Relaxed structures from a DFT study of F on O's site in amorphous In-Ga-Zn oxide (In:Ga:Zn = 4:1:1)

They can include metastable forms and reference structures, such as a clean host or a free molecule. Learned potentials proposed many of the starting structures, and made any amorphous part.

A periodic cell (FGa12In48O101Zn12, charge +1), relaxed in r2SCAN:
174
Lattice="13.1759 0 0 0 13.1759 0 0 0 13.1759" pbc="T T T"
In 7.954 10.335 0.04
O 1.52 6.653 0.142
In 10.689 12.539 0.147
O 4.032 11.362 0.316
O 2.64 1.494 0.393
O 0.908 9.325 0.449
O 6.259 8.856 0.535
In 7.55 7.168 0.604
O 9.136 5.797 0.684
O 5.122 0.757 0.772
O 11.79 1.171 0.758
O 11.889 10.978 0.793
O 1.282 12.456 0.878
O 12.052 4.804 1.028
O 8.947 8.812 1.025
O 12.106 7.403 1.092
In 10.946 9.12 1.09
O 6.572 11.485 1.138
O 8.02 1.257 1.162
O 0.897 3.045 1.303
Ga 0.462 10.918 1.389
O 9.232 11.826 1.406
O 4.335 3.404 1.531
O 3.774 6.41 1.645
In 3.283 12.904 1.565
O 3.264 9.272 1.651
In 2.082 7.687 1.945
In 5.148 10.068 1.932
In 6.052 2.195 1.96
Ga 2.602 2.699 1.982
In 12.154 2.902 2.117
Zn 7.447 12.754 2.227
Ga 12.294 6.101 2.409
Zn 9.055 2.077 2.574
In 8.871 5.13 2.634
O 7.169 6.434 2.648
O 7.511 3.41 2.841
O 10.285 3.502 2.926
In 4.399 5.071 3.004
O 3.071 1.239 3.141
O 0.735 6.71 3.126
O 10.979 9.605 3.209
O 0.883 10.672 3.16
O 4.094 11.652 3.194
In 9.798 11.341 3.343
O 10.721 6.248 3.449
O 2.531 3.963 3.451
O 6.349 0.755 3.586
O 9.487 0.583 3.718
F 12.76 4.504 3.749
O 12.448 1.777 3.821
O 5.721 8.959 3.752
Ga 7.008 7.59 4.039
O 7.854 11.53 3.972
Zn 2.604 10.743 4.156
O 8.38 8.756 4.446
O 11.433 12.034 4.432
Ga 11.163 0.663 4.522
In 10.301 8.036 4.487
O 5.171 4.037 4.601
In 1.63 5.572 4.606
In 12.633 10.333 4.596
Zn 10.663 4.456 4.687
In 4.65 13.021 4.728
O 3.699 6.298 4.762
In 2.689 2.385 4.918
In 7.118 3.486 4.92
O 8.756 4.897 4.869
O 2.472 8.953 4.871
Zn 4.245 8.218 4.991
In 7.873 0.191 5.165
O 12.231 8.361 5.294
In 6.877 10.221 5.3
In 12.92 2.648 5.74
O 1.185 1.14 5.789
O 6.663 6.893 5.751
O 4.285 1.563 5.912
O 1.466 3.87 5.916
O 3.134 11.807 5.88
O 6.202 12.235 6.011
O 11.108 1.662 6.089
O 7.86 2.01 6.106
O 11.771 4.476 6.276
O 5.169 9.439 6.343
In 4.836 5.249 6.396
O 1.093 6.517 6.421
O 9.991 7.177 6.511
O 0.376 10.705 6.465
In 1.494 8.671 6.646
O 9.226 12.67 6.596
In 8.307 5.763 6.762
In 12.197 6.905 6.769
O 6.696 4.37 6.931
In 1.571 12.739 7.01
O 7.843 9.664 7.241
O 10.372 10.026 7.203
Zn 3.94 10.617 7.321
Zn 1.739 4.871 7.601
In 6.225 8.111 7.625
Ga 4.071 2.013 7.712
O 4.57 6.848 7.657
Ga 9.343 8.529 7.67
In 10.439 0.811 7.833
O 3.76 3.868 7.768
Zn 12.164 10.132 7.795
Ga 9.032 11.282 7.768
Zn 6.064 12.736 7.888
In 7.513 2.767 8.041
O 9.286 4.319 8.014
Ga 11.13 4.373 8.024
O 13.151 8.412 8.171
O 2.748 9.206 8.289
O 2.803 0.897 8.403
O 5.794 1.469 8.373
O 7.98 7.102 8.434
O 12.471 0.852 8.502
O 11.874 5.959 8.565
O 4.625 11.713 8.789
O 1.23 11.863 8.85
O 7.582 11.86 8.952
O 10.298 12.12 9.035
O 8.972 1.577 9.136
O 1.286 3.713 9.149
O 2.073 6.185 9.172
O 11.349 3.226 9.427
In 3.69 7.551 9.436
O 9.873 8.476 9.477
O 5.556 8.78 9.547
In 1.255 9.886 9.698
Zn 6.07 10.716 9.68
In 0.153 6.723 9.793
In 0.069 2.303 9.871
O 12.337 10.506 9.878
O 7.329 3.638 10.024
In 3.093 4.322 9.998
In 12.501 12.561 9.965
In 2.912 12.705 10.031
In 9.411 3.676 10.218
Ga 8.764 7.145 10.187
Zn 5.813 1.472 10.315
In 8.893 12.898 10.413
O 4.458 5.838 10.549
O 4.666 3.069 10.71
In 10.652 9.792 10.837
O 9.641 5.693 10.895
O 0.869 0.517 10.973
O 0.858 8.281 10.969
O 2.463 10.905 11.042
O 4.425 0.398 11.237
In 6.104 4.646 11.314
O 10.957 0.244 11.416
O 7.276 0.594 11.505
O 7.89 7.924 11.585
In 5.855 8.466 11.65
O 6.436 10.673 11.586
O 12.674 6.01 11.71
O 3.754 8.187 11.75
O 9.434 11.175 11.837
O 12.943 2.846 11.93
O 9.42 2.78 12.126
Zn 11.176 2.098 12.242
O 2.681 4.326 12.185
O 11.317 8.399 12.197
In 5.607 12.383 12.547
Ga 7.845 1.994 12.646
In 4.245 2.335 12.618
Ga 0.107 7.821 12.639
In 10.796 6.12 12.68
In 3.679 6.216 12.713
O 5.936 6.218 12.676
In 2.818 9.837 12.753
O 6.386 3.092 12.86
In 0.68 4.598 12.91
In 0.672 1.088 13.035

A periodic cell (FGa12In48O101Zn12, charge +1), relaxed in HSE06:
174
Lattice="13.1759 0 0 0 13.1759 0 0 0 13.1759" pbc="T T T"
In 7.947 10.333 0.024
O 1.521 6.682 0.141
In 10.697 12.533 0.161
O 4.018 11.354 0.326
O 2.643 1.496 0.381
O 0.92 9.369 0.412
O 6.262 8.846 0.523
In 7.556 7.166 0.581
O 9.164 5.822 0.672
O 5.122 0.738 0.78
O 11.792 1.176 0.767
O 11.886 10.978 0.807
O 1.272 12.477 0.895
O 12.08 4.825 1.037
O 8.955 8.82 0.974
O 12.122 7.433 1.097
In 10.943 9.125 1.09
O 6.571 11.465 1.132
O 8.006 1.265 1.165
O 0.9 3.041 1.3
Ga 0.465 10.928 1.385
O 9.239 11.837 1.409
O 4.343 3.367 1.559
O 3.768 6.355 1.643
O 3.284 9.227 1.624
In 3.271 12.897 1.566
In 2.112 7.651 1.941
In 5.146 10.052 1.925
In 6.065 2.182 1.968
Ga 2.599 2.682 1.98
In 12.166 2.914 2.122
Zn 7.444 12.741 2.223
Ga 12.309 6.126 2.405
Zn 9.055 2.083 2.579
In 8.89 5.137 2.612
O 7.239 6.471 2.633
O 7.518 3.417 2.838
O 10.29 3.519 2.897
In 4.364 5.032 3.02
O 3.017 1.217 3.13
O 0.764 6.697 3.125
O 10.963 9.606 3.204
O 0.877 10.666 3.157
O 4.088 11.652 3.19
In 9.792 11.334 3.336
O 10.734 6.269 3.442
O 2.524 3.931 3.471
O 6.343 0.74 3.578
O 9.479 0.598 3.731
O 5.735 8.96 3.747
O 12.419 1.805 3.838
F 12.754 4.523 3.753
Ga 7.032 7.603 4.031
O 7.867 11.532 3.985
Zn 2.599 10.742 4.162
O 11.424 12.03 4.407
Ga 11.157 0.656 4.523
In 10.304 8.04 4.485
O 8.395 8.769 4.453
O 5.22 4.078 4.6
In 1.624 5.554 4.621
In 12.628 10.342 4.587
Zn 10.68 4.484 4.669
In 4.659 13.009 4.724
O 3.684 6.274 4.769
In 2.619 2.332 4.908
In 7.15 3.516 4.913
O 8.772 4.916 4.862
O 2.501 8.963 4.908
Zn 4.262 8.199 4.997
In 7.872 0.197 5.164
O 12.217 8.383 5.292
In 6.893 10.22 5.304
O 6.69 6.909 5.742
O 1.141 1.115 5.811
In 12.89 2.633 5.77
O 4.24 1.553 5.88
O 1.438 3.846 5.915
O 3.145 11.804 5.881
O 6.203 12.238 6
O 11.117 1.604 6.111
O 7.827 2.018 6.096
O 11.75 4.436 6.289
O 5.198 9.432 6.342
In 4.843 5.231 6.397
O 1.078 6.519 6.413
O 0.381 10.707 6.446
O 10.005 7.191 6.516
In 1.495 8.672 6.649
O 9.197 12.674 6.611
In 8.317 5.776 6.755
In 12.203 6.945 6.778
O 6.715 4.385 6.927
In 1.601 12.725 7.009
O 7.851 9.67 7.24
O 10.372 10.038 7.235
Zn 3.953 10.595 7.313
Zn 1.739 4.835 7.607
O 4.592 6.841 7.639
In 6.238 8.105 7.619
Ga 4.073 2.009 7.684
O 3.761 3.86 7.749
Ga 9.347 8.539 7.678
In 10.417 0.799 7.847
Zn 12.175 10.155 7.789
Ga 9.024 11.285 7.779
Zn 6.071 12.735 7.887
In 7.514 2.78 8.035
O 9.28 4.346 8.022
Ga 11.119 4.4 8.036
O 13.156 8.43 8.162
O 2.742 9.189 8.294
O 2.839 0.863 8.382
O 5.794 1.48 8.362
O 7.993 7.114 8.423
O 11.909 5.971 8.55
O 12.419 0.885 8.569
O 4.635 11.698 8.779
O 1.231 11.872 8.847
O 7.579 11.857 8.963
O 10.28 12.133 9.044
O 8.963 1.591 9.127
O 1.315 3.664 9.159
O 2.068 6.169 9.173
In 3.7 7.522 9.409
O 11.338 3.287 9.461
O 9.858 8.493 9.493
O 5.555 8.758 9.54
In 1.26 9.898 9.698
Zn 6.073 10.702 9.68
In 0.163 6.732 9.797
In 0.033 2.331 9.904
O 12.339 10.534 9.888
O 7.319 3.658 10.018
In 3.078 4.316 10.027
In 12.503 12.579 9.988
In 2.937 12.687 10.01
In 9.394 3.693 10.225
Ga 8.762 7.149 10.181
Zn 5.806 1.471 10.306
In 8.889 12.896 10.419
O 4.453 5.824 10.537
O 4.64 3.058 10.739
In 10.666 9.796 10.838
O 9.651 5.708 10.889
O 0.84 0.532 10.99
O 0.842 8.297 10.954
O 2.481 10.902 11.029
O 4.435 0.373 11.232
In 6.083 4.631 11.315
O 10.936 0.23 11.443
O 7.281 0.589 11.501
O 7.856 7.892 11.57
In 5.847 8.46 11.645
O 6.419 10.665 11.592
O 12.681 6.025 11.712
O 3.76 8.177 11.748
O 9.43 11.157 11.832
O 12.928 2.86 11.951
O 9.403 2.775 12.114
O 2.653 4.375 12.183
O 11.327 8.41 12.198
Zn 11.16 2.091 12.258
Ga 7.838 1.984 12.644
In 4.27 2.29 12.633
Ga 0.118 7.848 12.641
In 5.591 12.363 12.556
In 10.809 6.149 12.663
In 3.683 6.218 12.711
O 5.928 6.194 12.674
In 2.827 9.828 12.74
O 6.374 3.072 12.848
In 0.673 4.615 12.916
In 0.67 1.101 13.04
